Relaxed structures: In0.5Ga0.5P/In0.5Al0.5P on GaAs(001)

Each layer is strained to the substrate's lattice, and an alloy is one quasirandom cell.

A superlattice of the two layers (Al12Ga12In24P48), relaxed in r2SCAN:
96
Lattice="7.9917 0 0 0 7.9917 0 0 0 34.0374" pbc="T T T"
Ga 7.955 4.037 0.624
Ga 4.027 4.027 0.652
Ga 4.036 7.952 0.651
In 7.96 7.958 0.668
P 1.991 4.024 1.888
P 5.994 4.082 2.005
P 2.117 7.977 2.005
P 5.88 7.897 2.122
In 2.044 2.044 3.461
In 5.961 2.032 3.504
In 2.032 5.959 3.502
Ga 5.953 5.95 3.467
P 7.873 5.99 4.834
P 0.017 1.992 4.953
P 4.112 5.885 4.957
P 3.991 2.111 5.075
Ga 4.038 4.036 6.43
In 7.959 4.03 6.422
In 7.949 7.949 6.426
In 4.032 7.959 6.427
P 2.108 4.106 7.79
P 5.89 3.999 7.903
P 1.994 7.879 7.905
P 5.991 0.006 8.019
Ga 2.036 5.955 9.249
In 2.031 2.032 9.255
Ga 5.954 2.037 9.275
Ga 5.962 5.964 9.262
P 0.004 5.882 10.514
P 7.883 2.113 10.62
P 3.998 5.993 10.624
P 4.1 1.991 10.731
Ga 4.022 4.025 11.977
Ga 7.954 4.034 11.983
Ga 4.035 7.953 12.008
In 7.963 7.96 11.968
P 2.004 3.99 13.232
P 2.094 0.011 13.338
P 5.974 4.106 13.342
P 5.908 7.877 13.448
In 2.039 2.036 14.841
In 5.96 2.028 14.803
In 2.029 5.962 14.804
Ga 5.953 5.957 14.825
P 7.892 5.898 16.183
P 7.976 2.09 16.306
P 4.087 5.977 16.297
P 4.022 2.004 16.42
Al 7.953 4.03 17.633
Al 4.028 4.025 17.662
Al 4.032 7.954 17.653
In 7.951 7.952 17.672
P 1.99 4.025 18.889
P 5.996 4.093 19.011
P 2.111 7.972 19.007
P 5.871 7.895 19.131
In 2.037 2.04 20.467
In 5.96 2.035 20.508
In 2.035 5.959 20.514
Al 5.961 5.958 20.485
P 7.878 5.991 21.854
P 0.013 1.995 21.964
P 4.117 5.876 21.97
P 3.987 2.105 22.08
Al 4.027 4.025 23.441
In 7.955 4.028 23.443
In 4.029 7.955 23.438
In 7.953 7.954 23.441
P 2.106 4.112 24.81
P 5.878 3.996 24.924
P 1.996 7.885 24.925
P 5.991 0.002 25.037
In 2.035 2.035 26.28
Al 5.96 2.03 26.286
Al 2.03 5.963 26.272
Al 5.961 5.964 26.278
P 0 5.874 27.53
P 7.883 2.112 27.642
P 3.996 5.997 27.646
P 4.111 1.993 27.758
Al 4.023 4.027 29.002
Al 7.959 4.029 29.012
Al 4.027 7.96 29.031
In 7.957 7.956 28.992
P 2.006 3.989 30.252
P 2.089 0.013 30.365
P 5.977 4.117 30.363
P 5.898 7.878 30.477
In 5.965 2.035 31.827
In 2.032 5.961 31.833
In 2.037 2.038 31.871
Al 5.963 5.961 31.858
P 7.899 5.906 33.215
P 7.975 2.093 33.334
P 4.092 5.978 33.321
P 4.026 2.004 33.438
